Relaxed surfaces of BaCo2Ni3O10 (Cmcm)

Miller indices refer to the conventional cell with roughly a = 13.9 Å, b = 4.8 Å, c = 12.4 Å. A slab's termination, or an adsorbate's site, needn't be the most stable one. Unless it was free, the lattice is the bulk crystal's, which may come from another functional.

A (113) slab (8 Ba, 16 Co, 24 Ni and 80 O atoms), relaxed in r2SCAN+rVV10+U with the first 49 atoms held:
128
Lattice="7.335 0 0 -2.5756 18.471 0 0 0 28.6789" pbc="T T F"
O 4.493 8.081 12.088
Ni 5.502 6.541 12.192
O -1.255 14.341 12.201
O 2.402 17.228 12.19
O 6.564 4.995 12.28
Co 1.849 15.441 12.497
O -0.254 7.406 12.723
Ni 0.793 5.864 12.807
O 1.333 13.645 12.812
O 5.013 16.555 12.802
O 1.84 4.322 12.891
Co 4.497 14.759 13.117
O 2.358 6.733 13.335
Ni 3.42 5.187 13.422
O 3.944 12.972 13.424
O 0.266 15.859 13.413
O 4.428 3.648 13.526
Ni -0.247 14.091 13.724
O 4.961 6.07 13.916
Co 6.011 4.52 14.029
O -0.788 12.33 14.029
O -0.275 2.933 14.143
Ba 1.335 9.104 14.059
O 2.898 15.177 14.066
Ni 2.38 13.414 14.339
O 0.275 5.425 14.536
Co 1.324 3.837 14.65
O 1.862 11.652 14.613
O -1.788 14.498 14.65
Ba 3.425 17.724 14.619
O 2.374 2.287 14.763
Ni 5.006 12.737 14.955
O 2.907 4.709 15.153
O 4.977 1.624 15.344
Ni 3.915 3.17 15.256
O 4.493 10.969 15.266
O 0.815 13.856 15.255
Co 0.262 12.07 15.562
O 5.495 4.035 15.787
Ni 6.542 2.493 15.872
O -0.254 10.273 15.877
O 3.426 13.184 15.866
O 0.254 0.951 15.956
Co 2.911 11.387 16.182
O 0.771 3.362 16.399
Ni 1.833 1.816 16.487
O 2.358 9.601 16.489
O -1.32 12.487 16.477
O 2.842 0.277 16.591
O 4.901 0.315 7.858
Ni 0.697 1.589 8.366
O -2.278 18.349 8.437
O -0.79 11.59 8.6
Ni 3.484 0.757 8.725
O 5.471 9.353 8.677
Ba 4.329 14.846 8.704
O 6.481 2.058 8.969
O 3.973 12.454 8.997
O 0.305 17.557 9.114
O 0.803 8.408 9.199
Ni -0.184 10.007 9.177
Co 4.972 11.049 9.157
Co 5.99 0.274 9.336
O 1.427 10.709 9.518
O 1.991 1.412 9.571
O 2.943 16.933 9.737
O 3.456 7.733 9.836
Ni 2.361 9.221 9.785
Co -1.238 18.091 10.009
O 4.472 0.684 10.315
Ni 4.987 8.605 10.382
O 3.895 10.122 10.386
O -1.8 16.332 10.367
O 6.009 7.062 10.457
Ni 1.351 17.41 10.641
O 7.08 0.081 10.945
O -0.73 9.482 10.877
Co 0.267 7.881 10.96
O 0.794 15.664 10.969
O 1.307 6.321 11.085
Ba 2.61 12.166 11.204
Ni 3.969 16.793 11.277
Ba 0.223 2.678 11.533
O 1.862 8.787 11.472
O 3.451 14.999 11.526
Co 2.904 7.191 11.571
O -0.19 17.857 11.553
O 3.963 5.661 11.7
Ni -0.74 16.105 11.897
Ni 5.505 10.727 16.785
O 3.373 2.697 16.977
Co 4.428 1.163 17.108
O 1.318 11.836 17.14
O 4.969 8.979 17.161
O 2.892 18.04 17.198
Ba -0.507 5.691 17.344
Ni 0.797 10.05 17.405
O 6.029 2.037 17.589
Ba 2.103 14.554 17.554
Co 7.066 0.47 17.716
O 0.248 8.311 17.745
O 3.971 11.181 17.709
O -1.852 17.336 17.792
Ni 3.419 9.447 18.043
O 1.329 1.279 18.22
O -0.757 10.565 18.289
O 0.859 16.667 18.297
Ni -0.23 18.201 18.292
O 2.881 7.721 18.406
Co 6.057 8.793 18.737
O 3.877 0.598 18.838
O 1.847 9.901 18.935
Ni 2.394 17.582 18.873
O 3.329 16.095 19.129
O 5.428 7.091 19.171
O 1.008 6.388 19.341
Co 1.254 8.028 19.409
Co -0.223 15.742 19.543
Ni 4.936 16.8 19.486
O 3.948 18.399 19.465
O 4.455 9.308 19.587
O 0.719 14.304 19.74
Ni 3.886 7.62 19.892
O -0.722 17.449 19.993
Ba 0.418 11.822 20.116
O -1.813 15.228 20.082
O -0.101 8.802 20.171
O 2.424 7.897 20.806

A (221) slab (10 Ba, 20 Co, 30 Ni and 100 O atoms), relaxed in r2SCAN+rVV10+U with the first 72 atoms held:
160
Lattice="7.335 0 0 1.5865 25.263 0 0 0 29.2927" pbc="T T F"
Co 1.324 6.027 12.174
O 7.06 5.001 12.32
O 2.374 0.639 12.43
Co 6.011 12.304 12.387
O 2.358 23.945 12.381
O 4.961 19.578 12.477
Ni 3.42 18.577 12.62
Ba 7.587 15.406 12.69
O 1.84 17.567 12.723
O 2.907 11.25 12.82
Ni 8.128 24.852 12.841
O 4.428 13.191 12.862
O 5.495 6.874 12.959
Ba 7.083 9.035 12.991
Ni 3.915 5.864 13.062
O 2.374 4.864 13.205
O 4.977 0.496 13.3
Co 1.324 12.138 13.294
O 4.961 23.802 13.251
O 7.61 19.441 13.362
Co 6.011 18.414 13.508
O 4.428 17.416 13.637
O 5.495 11.067 13.728
Ni 3.42 24.687 13.74
O 7.06 13.045 13.795
O 0.771 6.71 13.853
Ni 6.542 5.7 13.961
O 4.977 4.689 14.069
O 7.61 23.617 14.127
O 0.254 0.332 14.195
Ni 3.915 11.975 14.182
O 2.907 19.246 14.286
Co 1.324 18.248 14.415
O 0.771 10.903 14.622
O 7.06 17.221 14.561
Co 6.011 24.525 14.628
O 3.375 6.536 14.718
O 2.374 12.86 14.671
Ba 6 2.364 14.931
Ni 1.833 5.535 14.861
O 7.589 4.525 14.963
O 2.842 0.149 15.103
Ni 6.542 11.81 15.081
O 2.907 23.471 15.06
O 5.495 19.095 15.2
Ba 7.083 21.256 15.232
Ni 3.915 18.085 15.302
O 2.374 17.084 15.445
O 3.375 10.76 15.492
O 4.977 12.717 15.541
Co 8.659 24.358 15.535
O 6.024 6.398 15.602
Co 4.424 5.372 15.748
O 2.842 4.374 15.877
O 5.473 0.003 16.036
Ni 1.833 11.645 15.981
O 5.495 23.288 15.968
O 8.106 18.931 16.094
Ni 6.542 17.92 16.202
O 4.977 16.909 16.31
O 6.024 10.574 16.368
O 7.589 12.553 16.435
Ni 3.915 24.195 16.422
O 1.32 6.204 16.526
Co 7.073 5.206 16.655
O 5.473 4.179 16.801
Co 4.424 11.482 16.869
O 8.106 23.124 16.863
O 2.374 25.08 16.911
O 3.375 18.756 16.958
Ni 1.833 17.755 17.101
Ba 6 14.585 17.171
O 3.988 24.977 7.884
Ni 0.922 0.437 8.483
O 6.562 24.674 8.815
O 6.784 1.383 8.902
O 1.778 20.033 8.855
O 6.021 18.351 9.13
Co 7.593 19.082 9.13
Ni 3.482 0.152 9.287
O 1.873 24.478 9.648
O 1.949 1.186 9.754
O 4.373 20.065 9.872
Co 2.884 19.086 9.976
Co 6.038 0.132 10.099
O 2.384 11.908 10.12
O 1.311 17.999 10.103
O 4.94 7.19 10.202
O 1.941 5.342 10.528
Ni 3.457 6.296 10.492
Ba 1.53 22.059 10.514
O 4.455 0.975 10.63
Ba 0.515 3.194 10.581
O 4.491 24.273 10.603
Ni 0.882 12.582 10.722
O 7.092 19.911 10.667
Ni 5.461 18.933 10.79
O 3.963 17.909 10.965
O 4.941 11.574 11.1
O 6.722 13.492 11.109
Co 2.926 25.186 11.075
O 7.551 7.208 11.234
Co 6.028 6.276 11.323
O 4.474 5.155 11.425
Ni 3.461 12.379 11.511
O 7.106 24.123 11.467
O 7.091 0.836 11.575
O 2.351 19.736 11.594
Ni 8.119 18.729 11.729
O 6.565 17.736 11.833
O 7.599 11.385 11.92
Ni 5.523 25.017 11.943
O 1.891 13.393 11.966
O 2.895 7.032 12.058
Ba 4.205 8.426 16.56
O 7.59 16.763 17.23
O 1.297 10.389 17.266
O 2.855 12.389 17.33
Ni 6.537 24.043 17.319
O 3.876 6.016 17.466
Ni 2.334 4.992 17.582
O 0.775 3.995 17.666
Co 7.043 11.387 17.742
O 5.996 18.64 17.827
O 3.389 22.993 17.755
O 4.99 24.964 17.768
Co 4.419 17.603 17.969
O 5.53 12.255 18.147
O 2.855 16.581 18.091
O 3.794 10.289 18.182
Ni 1.841 23.875 18.2
O 6.442 5.914 18.32
Ni 4.937 4.815 18.416
O 3.432 3.833 18.521
Ni 2.274 11.174 18.544
O 7.604 24.806 18.646
O 6.033 22.849 18.654
O 1.314 18.436 18.764
O 5.482 16.438 19.037
Co 7.056 17.466 18.957
O 0.786 11.876 19.121
Ni 7.519 4.765 19.22
O 1.702 5.586 19.211
Co 4.458 23.768 19.169
Ba 4.438 1.644 19.396
O 5.984 3.815 19.507
Ba 5.167 20.516 19.528
O 8.613 22.671 19.54
O 2.857 24.646 19.566
Ni 2.276 17.183 19.725
O 3.81 18.308 19.655
O 8.112 16.341 19.913
Co 7.081 23.716 20.007
O 5.564 24.589 20.427
O 6.294 18.216 20.504
O 3.84 22.556 20.469
Ni 4.839 17.155 20.561
Ni 2.31 23.429 20.787
O 3.361 16.274 20.883
O 8.18 24.22 21.357

A (110) slab (6 Ba, 12 Co, 18 Ni and 60 O atoms), relaxed in r2SCAN+rVV10+U with the first 36 atoms held:
96
Lattice="7.335 0 0 0 12.4244 0 0 0 29.1631" pbc="T T F"
O 2.374 0.959 12.151
O 2.374 5.254 12.151
O 0.771 7.187 12.456
O 0.771 11.449 12.456
Ni 6.542 0 12.744
Ni 6.542 6.212 12.744
O 4.977 0.975 13.033
O 4.977 5.237 13.033
O 3.375 7.171 13.338
O 3.375 11.466 13.338
Ni 1.833 0 13.659
Ni 1.833 6.212 13.659
O 0.254 0.975 13.942
O 0.254 5.237 13.942
O 6.024 7.196 14.232
O 6.024 11.441 14.232
Ba 6 3.106 14.3
Co 4.424 0 14.561
Co 4.424 6.212 14.561
O 2.842 0.959 14.868
O 2.842 5.254 14.868
O 1.32 7.171 15.177
O 1.32 11.466 15.177
Co 7.073 0 15.483
Co 7.073 6.212 15.483
Ba 5.497 9.318 15.745
O 5.473 0.983 15.812
O 5.473 5.229 15.812
O 3.909 7.187 16.103
O 3.909 11.449 16.103
Ni 2.329 0 16.386
Ni 2.329 6.212 16.386
O 0.788 0.959 16.707
O 0.788 5.254 16.707
O 6.52 7.187 17.012
O 6.52 11.449 17.012
O 2.385 7.018 7.859
O 2.385 11.619 7.859
Ni 0.891 6.237 8.31
Ni 0.891 12.4 8.31
O 6.713 0.924 8.48
O 6.713 5.288 8.48
O 4.925 7.177 8.855
O 4.925 11.46 8.855
Ni 3.452 6.31 9.147
Ni 3.452 12.327 9.147
O 1.886 1.003 9.395
O 1.886 5.21 9.395
Ba 0.107 3.106 9.704
O 0.268 7.194 9.692
O 0.268 11.442 9.692
Co 6.006 6.22 9.951
Co 6.006 12.417 9.951
O 4.441 0.954 10.306
O 4.441 5.258 10.306
O 2.889 7.178 10.653
O 2.889 11.458 10.653
Co 1.324 0.013 10.945
Co 1.324 6.2 10.945
Ba 7.003 9.318 11.097
O 7.067 0.981 11.26
O 7.067 5.232 11.26
O 5.493 7.179 11.546
O 5.493 11.458 11.546
Ni 3.924 0.006 11.835
Ni 3.924 6.206 11.835
Ni 4.939 6.221 17.307
Ni 4.939 12.415 17.307
O 3.395 0.97 17.593
O 3.395 5.242 17.593
O 1.78 7.173 17.883
O 1.78 11.463 17.883
Ni 0.241 6.219 18.196
Ni 0.241 12.417 18.196
O 5.996 0.937 18.52
O 5.996 5.276 18.52
O 4.402 7.221 18.796
O 4.402 11.416 18.796
Ba 4.355 3.106 19.073
Co 2.858 0.021 19.176
Co 2.858 6.191 19.176
O 1.263 0.971 19.42
O 1.263 5.242 19.42
Ba 2.471 9.318 19.355
O 7.06 7.244 19.69
O 7.06 11.393 19.69
Co 5.461 0.016 20.006
Co 5.461 6.196 20.006
O 3.965 0.945 20.319
O 3.965 5.267 20.319
O 2.215 7.144 20.656
O 2.215 11.493 20.656
Ni 0.685 6.236 20.821
Ni 0.685 12.4 20.821
O 6.53 0.758 21.269
O 6.53 5.454 21.269

A (314) slab (10 Ba, 20 Co, 30 Ni and 100 O atoms), relaxed in r2SCAN+rVV10+U with the first 64 atoms held:
160
Lattice="10.0175 0 0 3.9223 18.2325 0 0 0 27.106" pbc="T T F"
Ni 1.742 1.221 11.542
O 2.881 2.688 11.52
O 11.803 9.016 11.462
Ni 8.712 10.337 11.542
O 5.622 11.658 11.622
O 4.527 17.986 11.565
O 10.236 2.218 11.946
O 9.1 8.544 11.88
Co 9.048 0.741 11.989
Co 6 9.858 11.989
O 2.956 11.143 12.102
O 11.81 17.477 12.051
Ba 4.038 4.945 12.318
Ni 6.352 0.25 12.447
O 7.499 1.721 12.386
O 6.366 8.023 12.353
Ni 3.304 9.366 12.447
O 9.107 17.026 12.492
O 10.237 10.669 12.566
O 3.703 7.564 12.792
O 4.833 1.206 12.866
Ni 10.636 8.867 12.912
Ni 7.588 17.983 12.912
O 7.574 10.21 13.005
Ba 9.902 13.287 13.04
O 6.441 16.511 12.972
O 2.13 0.756 13.307
O 10.984 7.09 13.256
Co 7.939 8.375 13.369
O 3.704 16.015 13.412
Co 4.892 17.491 13.369
O 4.84 9.689 13.478
O 8.318 6.575 13.736
O 9.413 0.247 13.793
Ni 5.227 7.896 13.816
O 11.059 15.544 13.838
Ni 12.197 17.012 13.816
O 2.137 9.216 13.896
O 5.615 6.102 14.153
O 10.673 18.009 14.219
Co 2.515 7.416 14.262
O 8.325 15.035 14.324
Co 9.485 16.532 14.262
O 9.489 8.701 14.375
Ba 0.553 2.504 14.592
O 2.881 5.581 14.627
Ni 9.837 6.924 14.72
Ni 6.789 16.041 14.72
O 7.936 17.512 14.659
O 6.752 8.227 14.839
O 5.622 14.585 14.766
O 10.236 5.122 15.066
O 5.27 16.998 15.139
Ni 7.151 6.425 15.185
O 12.974 14.07 15.245
Ni 4.103 15.541 15.185
O 4.089 7.768 15.278
Ba 6.417 10.846 15.313
O 7.499 4.648 15.529
Co 4.454 5.933 15.642
Co 11.424 15.05 15.642
O 12.585 16.547 15.58
O 10.237 13.573 15.685
O 11.372 7.247 15.751
O 1.424 6.067 7.711
O 2.135 3.765 7.949
Ni 10.525 4.667 8.342
Ni 2.887 5.35 8.263
O 8.634 15.712 8.261
O 9.45 3.134 8.424
O 10.545 12.867 8.383
Ni 10.018 14.634 8.567
O 8.993 5.563 8.655
Ba 7.146 17.848 8.682
O 6.734 2.656 8.861
Co 7.908 4.129 8.871
O 7.959 12.128 8.874
O 5.738 15.348 8.852
O 11.749 14.74 9.036
Co 5.197 13.598 9.14
O 6.369 5.077 9.211
O 5.3 11.728 9.196
O 4.056 2.195 9.285
Ni 5.253 3.668 9.304
Ni 12.132 12.959 9.337
Ni 7.459 14.737 9.371
O 2.555 11.165 9.577
Co 2.506 3.186 9.706
O 3.761 4.675 9.691
O 1.37 1.671 9.767
Co 9.438 12.383 9.852
Ba 7.713 7.287 10.025
O 9.097 14.212 10.023
O 0.918 4.161 10.088
O 9.845 10.551 10.086
O 8.669 1.208 10.214
Ni 9.829 2.666 10.159
O 3.743 13.253 10.221
Ni 6.822 11.865 10.256
O 6.44 13.662 10.393
O 7.184 10.01 10.506
Ni 7.143 2.166 10.622
O 8.3 3.625 10.568
Ni 4.094 11.397 10.624
O 5.989 0.707 10.683
Ba 3.464 15.804 10.737
O 11.081 12.668 10.832
O 5.62 3.173 11.041
O 4.436 9.592 10.963
O 3.27 0.219 11.148
Co 4.452 1.704 11.093
Co 11.422 10.839 11.076
O 8.317 12.101 11.319
O 4.842 4.114 15.858
Ni 1.744 5.443 16.09
O 7.575 13.138 16.14
Ni 8.726 14.59 16.112
O 9.863 16.049 16.057
O 8.663 6.761 16.178
O 2.08 3.631 16.341
Co 9.056 4.952 16.543
O 7.191 15.601 16.502
O 4.843 12.637 16.582
Co 6.008 14.12 16.559
O 6.005 6.169 16.67
O 9.516 3.164 16.759
Ni 6.327 4.369 16.914
O 4.445 15.1 16.945
Ni 3.305 13.609 17.014
O 3.987 2.001 17.112
O 3.294 5.693 17.127
O 12.164 12.13 17.059
Ni 3.663 3.784 17.291
O 11.822 14.601 17.417
Ni 10.617 13.103 17.48
Ba 6.659 18.011 17.536
O 10.658 5.215 17.557
Ba 2.961 8.419 17.602
O 9.453 11.712 17.595
O 6.951 1.688 17.775
Co 1.019 3.387 17.837
Co 7.926 12.606 17.849
O 6.736 11.209 17.886
O 9.121 14.12 17.866
Ba 11.182 17.329 17.906
Ni 8.405 2.716 18.035
O 7.827 4.459 17.971
Co 5.311 1.865 18.223
O 9.41 1.172 18.274
O 5.218 3.789 18.278
Ni 5.217 12.107 18.267
O 6.374 13.566 18.329
O 4.099 10.705 18.367
O 0.705 1.657 18.524
O 4.994 0.209 18.663
O 2.562 3.461 18.71
Co 12.434 11.615 18.786
O 3.695 13.06 18.759
O 11.902 10.118 19.166
O 11.19 12.725 19.171

A (314) slab (10 Ba, 20 Co, 30 Ni and 100 O atoms), relaxed in r2SCAN+rVV10+U with the first 64 atoms held:
160
Lattice="10.0175 0 0 3.9223 18.2325 0 0 0 27.106" pbc="T T F"
Ni 1.742 1.221 11.542
O 2.881 2.688 11.52
O 11.803 9.016 11.462
Ni 8.712 10.337 11.542
O 5.622 11.658 11.622
O 4.527 17.986 11.565
O 10.236 2.218 11.946
O 9.1 8.544 11.88
Co 9.048 0.741 11.989
Co 6 9.858 11.989
O 2.956 11.143 12.102
O 11.81 17.477 12.051
Ba 4.038 4.945 12.318
Ni 6.352 0.25 12.447
O 7.499 1.721 12.386
O 6.366 8.023 12.353
Ni 3.304 9.366 12.447
O 9.107 17.026 12.492
O 10.237 10.669 12.566
O 3.703 7.564 12.792
O 4.833 1.206 12.866
Ni 10.636 8.867 12.912
Ni 7.588 17.983 12.912
O 7.574 10.21 13.005
Ba 9.902 13.287 13.04
O 6.441 16.511 12.972
O 2.13 0.756 13.307
O 10.984 7.09 13.256
Co 7.939 8.375 13.369
O 3.704 16.015 13.412
Co 4.892 17.491 13.369
O 4.84 9.689 13.478
O 8.318 6.575 13.736
O 9.413 0.247 13.793
Ni 5.227 7.896 13.816
O 11.059 15.544 13.838
Ni 12.197 17.012 13.816
O 2.137 9.216 13.896
O 5.615 6.102 14.153
O 10.673 18.009 14.219
Co 2.515 7.416 14.262
O 8.325 15.035 14.324
Co 9.485 16.532 14.262
O 9.489 8.701 14.375
Ba 0.553 2.504 14.592
O 2.881 5.581 14.627
Ni 9.837 6.924 14.72
Ni 6.789 16.041 14.72
O 7.936 17.512 14.659
O 6.752 8.227 14.839
O 5.622 14.585 14.766
O 10.236 5.122 15.066
O 5.27 16.998 15.139
Ni 7.151 6.425 15.185
O 12.974 14.07 15.245
Ni 4.103 15.541 15.185
O 4.089 7.768 15.278
Ba 6.417 10.846 15.313
O 7.499 4.648 15.529
Co 4.454 5.933 15.642
Co 11.424 15.05 15.642
O 12.585 16.547 15.58
O 10.237 13.573 15.685
O 11.372 7.247 15.751
O 1.424 6.072 7.727
O 2.133 3.768 7.948
Ni 10.521 4.665 8.344
Ni 2.887 5.351 8.264
O 8.634 15.711 8.263
O 9.45 3.133 8.423
O 10.543 12.869 8.383
Ni 10.021 14.635 8.573
O 8.99 5.559 8.653
Ba 7.141 17.837 8.685
O 6.734 2.653 8.86
Co 7.906 4.126 8.87
O 7.958 12.142 8.876
O 5.74 15.347 8.852
O 11.753 14.741 9.029
Co 5.198 13.597 9.14
O 6.368 5.073 9.204
O 5.301 11.727 9.196
O 4.055 2.193 9.284
Ni 5.253 3.664 9.301
Ni 12.136 12.959 9.333
Ni 7.461 14.735 9.372
O 2.555 11.164 9.579
Co 2.505 3.184 9.706
O 3.762 4.673 9.689
O 1.369 1.671 9.767
Co 9.438 12.384 9.852
Ba 7.711 7.285 10.044
O 9.099 14.216 10.029
O 0.918 4.161 10.087
O 9.845 10.553 10.084
O 8.67 1.208 10.214
Ni 9.829 2.665 10.16
O 3.744 13.253 10.219
Ni 6.821 11.864 10.258
O 6.439 13.663 10.395
O 7.184 10.011 10.504
Ni 7.143 2.165 10.622
O 8.299 3.625 10.567
Ni 4.093 11.396 10.624
O 5.989 0.706 10.683
Ba 3.462 15.8 10.739
O 11.075 12.668 10.833
O 5.62 3.172 11.038
O 4.436 9.592 10.963
O 3.27 0.218 11.149
Co 4.452 1.703 11.092
Co 11.422 10.839 11.077
O 8.317 12.101 11.32
O 4.834 4.117 15.89
Ni 1.747 5.439 16.084
O 7.579 13.131 16.134
Ni 8.73 14.588 16.109
O 9.865 16.051 16.06
O 8.659 6.786 16.172
O 2.107 3.618 16.336
Co 9.047 4.979 16.546
O 7.193 15.582 16.495
O 4.843 12.631 16.582
Co 6.009 14.113 16.555
O 9.51 3.224 16.738
O 5.998 6.2 16.664
Ni 6.345 4.387 16.942
O 4.446 15.092 16.944
Ni 3.304 13.607 17.011
O 3.289 5.709 17.125
O 12.162 12.126 17.062
O 4.05 2.042 17.236
Ni 3.683 3.816 17.322
O 11.821 14.596 17.415
Ni 10.617 13.102 17.481
Ba 6.794 17.987 17.467
O 10.661 5.22 17.554
Ba 2.976 8.398 17.603
O 9.448 11.713 17.591
Co 1.019 3.398 17.792
Co 7.924 12.602 17.841
O 0.807 1.493 17.862
Ni 8.322 2.684 17.914
O 6.738 11.206 17.885
O 9.118 14.115 17.863
Ba 11.241 17.415 17.934
O 7.833 4.468 17.963
O 9.484 1.221 18.213
O 5.219 3.876 18.32
Ni 5.218 12.104 18.267
O 6.378 13.56 18.327
Co 5.294 1.917 18.429
O 4.103 10.704 18.363
O 5.051 0.167 18.633
O 6.999 1.762 18.65
O 2.506 3.538 18.725
Co 12.435 11.618 18.79
O 3.698 13.056 18.76
O 11.934 10.122 19.189
O 11.202 12.736 19.172
